Relaxed structures from a DFT study of the aqueous equilibrium [In(C3H4N2)(H2O)5]³⁺ ⇌ [In(C3H4N2)(OH)(H2O)4]²⁺ + H⁺; ligand, in any protonation state: pyrazole

They can include metastable forms and fragments. Learned potentials proposed many of the starting structures.

A dissolved species (3 C, 14 H, 1 In, 2 N and 5 O atoms, charge +3, singlet), relaxed in B3LYP-D4 in a continuum of water:
25
pbc="F F F"
In -0.116 -0.696 0.527
C 0.153 2.772 -2.007
C 1.49 2.775 -1.617
C 1.622 1.678 -0.756
N 0.439 1.054 -0.636
N -0.44 1.73 -1.4
H -0.413 3.43 -2.665
H 2.262 3.478 -1.917
H 2.493 1.306 -0.22
O -0.65 0.49 2.316
O 1.895 -0.965 1.376
O -0.813 -2.436 1.695
O 0.435 -2.12 -1.081
O -2.172 -0.458 -0.291
H -1.411 1.422 -1.459
H -1.294 0.074 2.915
H -0.976 1.391 2.145
H 2.358 -1.774 1.094
H 1.946 -0.943 2.348
H -1.609 -2.87 1.341
H -0.152 -3.14 1.823
H -0.053 -2.962 -1.073
H 0.375 -1.776 -1.99
H -2.505 -1.195 -0.833
H -2.864 -0.263 0.366

A dissolved species (3 C, 16 H, 1 In, 2 N and 6 O atoms, charge +3, singlet), relaxed in B3LYP-D4 in a continuum of water:
28
pbc="F F F"
In -0.326 -0.257 -0.674
C 1.492 1.215 2.929
C 0.214 1.065 3.463
C -0.567 0.571 2.409
N 0.195 0.433 1.312
N 1.438 0.827 1.644
H 2.424 1.566 3.367
H -0.107 1.285 4.477
H -1.622 0.31 2.379
O 1.912 0.099 -1.182
O -1.808 -1.81 0.089
O -0.159 1.927 -1.491
O 0.776 -2.291 -0.313
O -2.369 0.769 -0.576
O -0.705 -0.825 -2.752
H -0.005 1.988 -2.449
H 0.095 -1.034 -3.269
H 2.44 -0.682 -1.417
H -3.131 0.313 -0.973
H -1.393 -2.69 0.101
H 1.112 -2.721 -1.118
H -2.653 -1.914 -0.381
H -2.312 1.633 -1.018
H 1.536 -2.236 0.291
H 0.533 2.472 -1.078
H -1.304 -1.586 -2.863
H 2.115 0.774 -1.851
H 2.183 0.798 0.945

A dissolved species (3 C, 14 H, 1 In, 2 N and 5 O atoms, charge +3, singlet), relaxed in B3LYP-D4 in a continuum of water:
25
pbc="F F F"
In 0.698 -0.03 0.539
C -2.891 0.073 -1.836
C -2.12 0.838 -2.707
C -0.865 0.939 -2.092
N -0.88 0.276 -0.924
N -2.115 -0.242 -0.785
H -3.924 -0.266 -1.887
H -2.427 1.264 -3.659
H 0.04 1.446 -2.421
O 2.212 -0.38 2.105
O 2.155 1.229 -0.527
O -0.74 -1.276 1.691
O 1.493 -1.802 -0.527
O 0.131 1.755 1.718
H 0.831 -2.331 -1.007
H 2.947 0.77 -0.859
H 0.392 1.735 2.656
H 3.136 -0.388 1.796
H -0.945 -0.963 2.59
H 1.988 -2.428 0.031
H -0.515 -2.22 1.773
H -2.349 -0.796 0.04
H -0.814 1.988 1.702
H 2.09 -1.196 2.622
H 2.474 2.005 -0.032

A dissolved species (3 C, 14 H, 1 In, 2 N and 5 O atoms, charge +3, singlet), relaxed in B3LYP-D4 in a continuum of water:
25
pbc="F F F"
In -0.009 0.394 0.789
C 0.268 -1.33 -3.147
C -0.204 -2.48 -2.518
C -0.365 -2.121 -1.173
N -0.013 -0.836 -1.004
N 0.368 -0.372 -2.209
H 0.537 -1.127 -4.181
H -0.402 -3.446 -2.974
H -0.712 -2.709 -0.326
O 0.06 1.719 2.554
O -0.664 -1.242 2.107
O 2.078 -0.12 1.313
O -2.122 1.002 0.523
O 0.701 2.072 -0.487
H 2.533 0.533 1.875
H -0.604 1.52 3.239
H -2.441 1.014 -0.397
H 1.567 2.448 -0.249
H -1.557 -1.145 2.483
H 0.676 0.595 -2.313
H -2.359 1.866 0.905
H -0.07 -1.436 2.854
H 0.091 2.825 -0.581
H -0.029 2.669 2.357
H 2.672 -0.294 0.561

A dissolved species (3 C, 16 H, 1 In, 2 N and 6 O atoms, charge +3, singlet), relaxed in B3LYP-D4 in a continuum of water:
28
pbc="F F F"
In 0.699 0.116 -0.427
C -2.969 -0.276 1.778
C -2.322 -1.353 2.38
C -1.057 -1.402 1.778
N -0.951 -0.417 0.873
N -2.117 0.255 0.884
H -3.962 0.146 1.92
H -2.715 -2.011 3.15
H -0.226 -2.085 1.945
O 1.204 1.995 0.869
O 1.304 -2.058 -0.785
O -0.427 -0.706 -2.302
O 2.331 -0.41 1.075
O -0.707 1.815 -1.153
O 2.245 0.874 -1.775
H -2.244 1.056 0.264
H 0.434 2.41 1.294
H 1.655 2.709 0.387
H 0.941 -2.382 -1.627
H 2.256 -2.256 -0.802
H -1.395 -0.609 -2.277
H -0.145 -0.318 -3.147
H 2.208 -1.241 1.564
H 2.407 0.292 1.743
H -0.424 2.729 -0.981
H -0.985 1.79 -2.084
H 1.937 1.044 -2.684
H 3.025 0.296 -1.858

A dissolved species (3 C, 16 H, 1 In, 2 N and 6 O atoms, charge +3, singlet), relaxed in B3LYP-D4 in a continuum of water:
28
pbc="F F F"
In 0.032 -0.309 0.819
C 0.351 1.651 -3.001
C -0.466 0.612 -3.443
C -0.724 -0.16 -2.302
N -0.103 0.381 -1.242
N 0.546 1.474 -1.684
H 0.799 2.494 -3.523
H -0.825 0.441 -4.454
H -1.316 -1.065 -2.186
O 0.141 -0.792 2.952
O 1.108 1.715 1.163
O -1.501 1.232 1.618
O 0.434 -2.564 0.634
O -2.027 -1.293 0.569
O 2.303 -0.634 0.574
H 1.075 2.048 -1.025
H 0.249 -0.023 3.54
H 0.841 -1.423 3.198
H 1.972 1.69 1.606
H 0.558 2.333 1.674
H -2.039 1.642 0.919
H -2.138 0.871 2.259
H -0.19 -3.133 1.117
H 0.436 -2.894 -0.281
H -2.744 -0.687 0.315
H -2.065 -2.026 -0.069
H 2.542 -1.538 0.312
H 2.751 -0.044 -0.056

A dissolved species (3 C, 14 H, 1 In, 2 N and 5 O atoms, charge +3, singlet), relaxed in B3LYP-D4 in a continuum of water:
25
pbc="F F F"
In -0.115 -0.7 0.527
C 0.15 2.776 -1.998
C 1.49 2.772 -1.618
C 1.623 1.673 -0.759
N 0.438 1.055 -0.631
N -0.443 1.736 -1.388
H -0.417 3.437 -2.65
H 2.264 3.472 -1.922
H 2.496 1.296 -0.23
O -0.656 0.485 2.315
O 1.894 -0.97 1.379
O -0.815 -2.441 1.691
O 0.431 -2.135 -1.073
O -2.173 -0.472 -0.29
H -1.416 1.434 -1.44
H -1.285 0.058 2.922
H -1.005 1.378 2.142
H 2.347 -1.792 1.119
H 1.945 -0.924 2.351
H -1.61 -2.875 1.332
H -0.156 -3.146 1.822
H -0.185 -2.879 -1.189
H 0.565 -1.751 -1.958
H -2.506 -1.218 -0.819
H -2.863 -0.271 0.367

A dissolved species with 12 outer waters (3 C, 38 H, 1 In, 2 N and 17 O atoms, charge +3, singlet), relaxed in B3LYP-D4 in a continuum of water:
61
pbc="F F F"
In 0.411 0.193 -0.294
C 0.758 4.083 -2.183
C 2.124 3.917 -1.973
C 2.244 2.677 -1.327
N 1.031 2.133 -1.159
N 0.144 2.996 -1.684
H 0.186 4.885 -2.644
H 2.922 4.601 -2.249
H 3.131 2.152 -0.979
O -0.095 1.183 1.622
O 2.481 -0.174 0.364
O -0.121 -1.723 0.656
O 0.826 -0.913 -2.168
O -1.613 0.729 -0.971
H -0.851 2.778 -1.658
H -0.731 0.621 2.151
H -0.528 2.077 1.497
H 2.598 -1.138 0.559
H 2.652 0.323 1.223
H -0.903 -2.198 0.26
H 0.661 -2.334 0.652
H 0.073 -1.532 -2.394
H 0.873 -0.286 -2.951
H -1.82 0.515 -1.924
H -2.343 0.351 -0.408
O 2.578 1.27 2.559
H 1.608 1.373 2.477
H 2.72 0.745 3.381
O 2.859 -2.858 -2.079
H 2.186 -2.156 -2.216
H 2.577 -3.593 -2.645
O -1.297 -2.39 -2.832
H -1.765 -2.628 -1.993
H -1.211 -3.205 -3.348
O 0.609 0.783 -4.194
H -0.37 0.681 -4.171
H 0.88 0.451 -5.063
O -3.406 -0.429 0.632
H -2.958 -0.427 1.516
H -4.31 -0.109 0.771
O -2.006 0.136 -3.547
H -1.904 -0.843 -3.468
H -2.867 0.293 -3.962
O -2.376 -2.731 -0.374
H -2.752 -3.553 -0.024
H -2.947 -1.994 -0.045
O -1.176 3.583 1.254
H -1.606 3.943 2.046
H -1.88 3.544 0.587
O -2.325 -0.659 5.426
H -2.531 -1.55 5.752
H -1.602 -0.352 5.996
O -1.745 -0.544 2.774
H -1.926 -0.624 3.745
H -1.222 -1.321 2.511
O 2.299 -2.881 0.556
H 2.564 -3.068 -0.381
H 2.736 -3.539 1.117
O 3.066 -0.218 4.841
H 2.795 -1.146 4.752
H 2.593 0.099 5.627

A dissolved species with 12 outer waters (3 C, 40 H, 1 In, 2 N and 18 O atoms, charge +3, singlet), relaxed in B3LYP-D4 in a continuum of water:
64
pbc="F F F"
In 0.38 0.004 0.617
C 1.837 1.492 4.395
C 0.487 1.573 4.73
C -0.197 1.088 3.605
N 0.684 0.737 2.659
N 1.909 0.986 3.152
H 2.738 1.753 4.946
H 0.059 1.933 5.662
H -1.265 0.974 3.43
O 2.802 0.256 0.616
O -1.303 -1.341 1.461
O 0.955 2.094 -0.211
O 1.362 -2.01 1.023
O -1.621 1.14 0.451
O 0.188 -0.486 -1.474
H 0.202 2.523 -0.697
H 1.043 -0.661 -1.958
H 3.276 -0.575 0.394
H -2.348 0.57 0.11
H -1.107 -2.309 1.466
H 2.125 -2.235 0.436
H -2.136 -1.26 0.935
H -1.604 1.941 -0.131
H 0.77 -2.802 1.047
H 1.144 2.739 0.529
H -0.473 -1.197 -1.714
H 3.102 0.884 -0.076
H 2.721 0.812 2.552
O -1.719 -2.223 -2.102
H -1.925 -2.236 -3.049
H -1.587 -3.172 -1.836
O -1.253 3.311 -1.092
H -1.564 3.483 -2.013
H -1.21 4.17 -0.615
O -0.854 5.499 0.566
H -0.591 6.354 0.189
H -1.59 5.707 1.164
O 1.256 4.007 1.637
H 0.513 4.585 1.348
H 1.038 3.752 2.546
O 2.573 -0.734 -2.661
H 2.893 0.187 -2.498
H 2.624 -0.88 -3.617
O -0.513 -3.923 1.191
H -0.83 -4.321 0.339
H -0.503 -4.631 1.852
O -3.282 -0.868 -0.334
H -2.877 -1.397 -1.064
H -4.224 -1.088 -0.3
O -1.376 -4.762 -1.229
H -2.233 -5.263 -1.231
H -0.749 -5.305 -1.732
O 3.541 -2.138 -0.539
H 3.329 -1.787 -1.436
H 4.27 -2.769 -0.634
O -2.111 3.778 -3.65
H -1.464 3.513 -4.323
H -2.914 3.282 -3.876
O 3.195 1.743 -1.72
H 3.743 2.497 -1.983
H 2.354 2.11 -1.364
O -3.785 -6.008 -1.175
H -3.793 -6.834 -0.664
H -4.113 -6.263 -2.053

A dissolved species (3 C, 13 H, 1 In, 2 N and 5 O atoms, charge +2, singlet), relaxed in B3LYP-D4 in a continuum of water:
24
pbc="F F F"
In 0.239 0.276 1.12
C -0.347 -0.586 -3.071
C -1.427 -1.344 -2.626
C -1.413 -1.216 -1.23
N -0.389 -0.432 -0.857
N 0.243 -0.058 -1.985
H 0.039 -0.387 -4.068
H -2.128 -1.913 -3.232
H -2.077 -1.643 -0.483
O -1.524 -0.83 2
O 1.455 -1.636 1.292
O 1.928 1.273 -0.067
O 0.791 0.916 2.982
O -1.081 2.092 0.745
H 1.066 0.544 -1.926
H -2.396 -0.454 1.787
H -1.49 -0.882 2.971
H 2.188 -1.582 1.929
H 1.843 -1.973 0.466
H 1.967 2.24 0.024
H 2.819 0.947 0.15
H 1.65 1.361 2.929
H -0.866 2.85 1.316
H -1.088 2.438 -0.165

A dissolved species (3 C, 15 H, 1 In, 2 N and 6 O atoms, charge +2, singlet), relaxed in B3LYP-D4 in a continuum of water:
27
pbc="F F F"
In 0.864 -0.289 0.445
C -2.639 0.52 -1.919
C -2.971 1.383 -0.877
C -1.926 1.256 0.049
N -1.024 0.373 -0.407
N -1.47 -0.062 -1.599
H -3.144 0.281 -2.852
H -3.85 2.017 -0.801
H -1.776 1.747 1.008
O 1.877 0.969 -1.348
O 0.895 -1.678 -1.478
O 1.232 1.923 1.125
O 2.673 -1.026 1.04
O -0.223 -2.354 0.917
O -0.096 -0.061 2.571
H 0.785 -2.618 -1.258
H -1.111 -2.269 1.302
H 1.828 2.016 1.887
H 1.434 0.894 -2.21
H 0.23 0.666 3.125
H 2.913 -0.625 1.889
H -0.923 -0.753 -2.115
H 0.276 -2.903 1.545
H 1.689 -1.617 -2.033
H 1.682 2.369 0.386
H -0.021 -0.86 3.118
H 2.797 0.699 -1.509

A dissolved species (3 C, 13 H, 1 In, 2 N and 5 O atoms, charge +2, singlet), relaxed in B3LYP-D4 in a continuum of water:
24
pbc="F F F"
In -1.084 0.285 -0.336
C 2.836 -0.667 1.204
C 3.186 -0.788 -0.138
C 2.009 -0.506 -0.848
N 1.016 -0.234 0.012
N 1.534 -0.336 1.25
H 3.412 -0.791 2.119
H 4.16 -1.045 -0.546
H 1.828 -0.486 -1.92
O -1.515 -1.947 -0.278
O -1.169 0.365 1.955
O -0.402 2.454 -0.366
O -3.038 0.77 -0.699
O -0.723 0.18 -2.562
H -2.455 -2.159 -0.149
H -1.792 -0.263 2.36
H -1.514 0.425 -3.074
H 0.251 2.707 0.309
H -3.469 1.018 0.133
H 0.938 -0.164 2.061
H -1.131 3.092 -0.285
H -1.031 -2.464 0.389
H -0.447 -0.688 -2.903
H -1.401 1.24 2.312

A dissolved species (3 C, 13 H, 1 In, 2 N and 5 O atoms, charge +2, singlet), relaxed in B3LYP-D4 in a continuum of water:
24
pbc="F F F"
In -0.861 0.07 -0.324
C 2.991 1.259 1.167
C 3.279 -0.1 1.272
C 2.122 -0.754 0.82
N 1.199 0.151 0.468
N 1.741 1.364 0.684
H 3.579 2.145 1.399
H 4.202 -0.553 1.625
H 1.908 -1.817 0.732
O -0.147 -0.085 -2.466
O -1.707 -0.415 1.719
O -0.682 -2.156 -0.435
O -2.903 -0.239 -1.224
O -0.975 2.122 -0.144
H -1.493 2.504 -0.869
H -3.276 -1.129 -1.094
H -0.815 -2.532 -1.322
H -1.717 0.349 2.321
H 0.646 0.448 -2.653
H -2.621 -0.748 1.703
H 1.186 2.198 0.476
H -3.576 0.382 -0.892
H -1.269 -2.653 0.161
H -0.81 0.188 -3.124

A dissolved species (3 C, 13 H, 1 In, 2 N and 5 O atoms, charge +2, singlet), relaxed in B3LYP-D4 in a continuum of water:
24
pbc="F F F"
In -0.327 -0.135 0.754
C 0.708 0.364 -3.251
C 2.048 0.141 -2.875
C 1.99 -0.065 -1.498
N 0.697 0.035 -1.11
N -0.095 0.298 -2.183
H 0.295 0.566 -4.239
H 2.93 0.132 -3.512
H 2.777 -0.274 -0.775
O -1.7 -0.272 2.488
O -0.046 2.002 1.365
O -0.592 -2.354 0.688
O 1.386 -0.566 2.094
O -2.118 0.208 -0.548
H -1.382 0.156 3.303
H -2.591 0.087 2.324
H 0.111 2.613 0.623
H -0.782 2.386 1.875
H -1.391 -2.687 1.133
H -0.606 -2.732 -0.209
H 1.576 0.124 2.754
H 1.326 -1.404 2.586
H -1.61 0.344 -1.42
H -2.601 1.032 -0.366

A dissolved species (3 C, 15 H, 1 In, 2 N and 6 O atoms, charge +2, singlet), relaxed in B3LYP-D4 in a continuum of water:
27
pbc="F F F"
In 0.758 -0.066 -0.148
C -3.321 0.714 0.287
C -3.365 -0.408 1.139
C -2.055 -0.882 1.15
N -1.31 -0.082 0.353
N -2.08 0.901 -0.179
H -4.126 1.388 -0.006
H -4.225 -0.815 1.667
H -1.609 -1.73 1.668
O 0.089 1.823 -1.349
O 2.83 0.133 -0.836
O 1.24 1.815 1.205
O 0.995 -2.354 -0.176
O 1.579 -0.744 1.901
O 0.42 -0.875 -2.341
H -0.886 1.747 -1.097
H 0.127 1.712 -2.312
H 3.497 -0.037 -0.146
H 3.05 1.004 -1.212
H 0.441 2.338 1.384
H 1.855 2.434 0.776
H 1.81 -2.718 0.209
H 0.961 -2.677 -1.092
H 1.082 -1.455 2.339
H 1.575 0.01 2.515
H 1.098 -0.579 -2.972
H -0.429 -0.597 -2.725

A dissolved species (3 C, 13 H, 1 In, 2 N and 5 O atoms, charge +2, singlet), relaxed in B3LYP-D4 in a continuum of water:
24
pbc="F F F"
In -0.877 0.058 -0.338
C 2.956 1.257 1.19
C 3.257 -0.1 1.278
C 2.11 -0.76 0.811
N 1.18 0.141 0.464
N 1.708 1.356 0.699
H 3.533 2.146 1.437
H 4.182 -0.547 1.633
H 1.907 -1.824 0.707
O -0.161 -0.078 -2.48
O -1.736 -0.428 1.699
O -0.68 -2.167 -0.461
O -2.922 -0.284 -1.211
O -1.03 2.109 -0.167
H -1.336 2.495 -1.002
H -3.298 -1.165 -1.038
H -0.844 -2.543 -1.343
H -1.349 0.098 2.42
H 0.62 0.472 -2.667
H -2.698 -0.296 1.763
H 1.143 2.185 0.498
H -3.589 0.356 -0.908
H -1.249 -2.662 0.154
H -0.829 0.179 -3.14

A dissolved species (3 C, 13 H, 1 In, 2 N and 5 O atoms, charge +2, singlet), relaxed in B3LYP-D4 in a continuum of water:
24
pbc="F F F"
In -0.861 0.072 -0.311
C 2.999 1.264 1.16
C 3.287 -0.094 1.267
C 2.129 -0.749 0.82
N 1.205 0.155 0.468
N 1.747 1.368 0.679
H 3.587 2.151 1.388
H 4.211 -0.546 1.62
H 1.915 -1.813 0.735
O -0.131 -0.075 -2.448
O -1.712 -0.4 1.732
O -0.681 -2.155 -0.413
O -2.893 -0.241 -1.234
O -0.982 2.121 -0.108
H -1.497 2.511 -0.83
H -3.292 -1.109 -1.049
H -0.73 -2.519 -1.314
H -1.954 0.399 2.233
H 0.648 0.479 -2.635
H -2.511 -0.956 1.722
H 1.19 2.201 0.473
H -3.551 0.419 -0.955
H -1.328 -2.654 0.115
H -0.796 0.171 -3.115

A dissolved species with 12 outer waters (3 C, 37 H, 1 In, 2 N and 17 O atoms, charge +2, singlet), relaxed in B3LYP-D4 in a continuum of water:
60
pbc="F F F"
In 0.504 0.266 0.294
C 4.51 1.279 1.701
C 4.929 0.375 0.727
C 3.746 -0.071 0.118
N 2.689 0.527 0.687
N 3.168 1.34 1.646
H 5.067 1.878 2.418
H 5.949 0.081 0.492
H 3.602 -0.784 -0.691
O 0.892 0.5 -1.887
O 0.306 -0.347 2.42
O 0.863 -1.897 -0.124
O -1.638 -0.206 -0.056
O -0.021 2.301 0.523
H 0.392 2.784 -0.218
H -2.049 -1.074 0.179
H 0.276 -2.216 -0.872
H -0.151 0.256 3.069
H 1.053 1.461 -2.056
H -0.068 -1.257 2.505
H 2.51 1.929 2.206
H -2.251 0.54 0.133
H 0.58 -2.428 0.658
H 0.107 0.235 -2.452
O -0.235 -4.597 -3.848
H -0.584 -5.472 -3.616
H 0.722 -4.732 -3.934
O -0.435 -2.927 2.079
H -0.344 -3.72 2.627
H -1.261 -3.032 1.55
O -2.608 2.289 0.077
H -1.634 2.431 0.296
H -3.126 2.805 0.71
O -3.05 1.683 -2.592
H -2.952 1.944 -1.646
H -3.979 1.422 -2.686
O 1.199 2.931 2.812
H 0.636 2.454 3.456
H 0.705 2.805 1.952
O -0.872 -2.667 -1.994
H -0.637 -3.362 -2.654
H -1.079 -1.846 -2.504
O -0.683 1.345 4.22
H -1.597 1.655 4.138
H -0.585 1.015 5.149
O -0.911 -0.369 -5.997
H -1.684 -0.732 -6.459
H -0.767 0.497 -6.411
O 1.279 3.2 -1.942
H 0.825 3.75 -2.599
H 2.2 3.506 -1.948
O -1.236 -0.262 -3.267
H -1.94 0.395 -3.038
H -1.154 -0.262 -4.25
O -2.419 -2.772 0.228
H -3.329 -3.091 0.142
H -1.978 -2.916 -0.648
O -0.256 0.39 6.735
H -0.885 -0.296 7.011
H -0.317 1.067 7.429

A dissolved species with 12 outer waters (3 C, 39 H, 1 In, 2 N and 18 O atoms, charge +2, singlet), relaxed in B3LYP-D4 in a continuum of water:
63
pbc="F F F"
In 0.004 0.552 0.655
C -3.413 1.688 -1.695
C -3.634 2.653 -0.715
C -2.579 2.492 0.199
N -1.78 1.497 -0.207
N -2.298 1.021 -1.351
H -3.96 1.436 -2.601
H -4.446 3.373 -0.669
H -2.359 3.032 1.116
O 1.199 1.878 -0.905
O -0.032 -0.71 -1.266
O 0.458 2.644 1.571
O 1.775 -0.399 1.186
O -1.578 -1.254 0.861
O -0.772 0.494 2.867
H -0.15 -1.683 -1.094
H -2.351 -0.961 1.403
H 0.818 2.622 2.491
H 0.893 1.812 -1.845
H -0.29 1.122 3.453
H 2.024 -0.217 2.113
H -1.813 0.254 -1.826
H -1.191 -2.007 1.334
H 0.766 -0.651 -1.844
H 1.121 3.075 1.008
H -0.558 -0.406 3.231
H 2.119 1.526 -0.914
O 1.06 2.112 4.134
H 1.637 1.319 4.266
H 1.046 2.606 4.967
O 1.057 3.818 -5.085
H 1.237 4.611 -4.557
H 1.845 3.713 -5.642
O -3.473 -0.075 2.459
H -3.958 0.583 1.936
H -2.669 0.392 2.77
O 2.174 -0.578 -2.944
H 1.754 0.22 -3.332
H 2.784 -0.254 -2.243
O 1.114 -2.997 1.514
H 1.416 -2.066 1.328
H 0.65 -3.261 0.689
O 0.561 1.62 -3.54
H -0.347 1.345 -3.734
H 0.732 2.414 -4.106
O -0.086 -3.382 -0.971
H 0.497 -3.521 -1.755
H -0.964 -3.778 -1.178
O -2.618 -4.419 -1.391
H -3.009 -4.139 -2.234
H -3.2 -4.034 -0.717
O 3.474 0.333 -0.691
H 4.366 0.545 -0.384
H 2.954 0.001 0.102
O 2.296 -0.276 4.052
H 1.579 -0.947 4.141
H 3.064 -0.635 4.519
O 1.714 -3.327 -3.051
H 1.863 -2.355 -3.098
H 1.418 -3.582 -3.938
O 0.086 -1.917 3.775
H -0.38 -2.502 4.391
H 0.349 -2.469 2.993
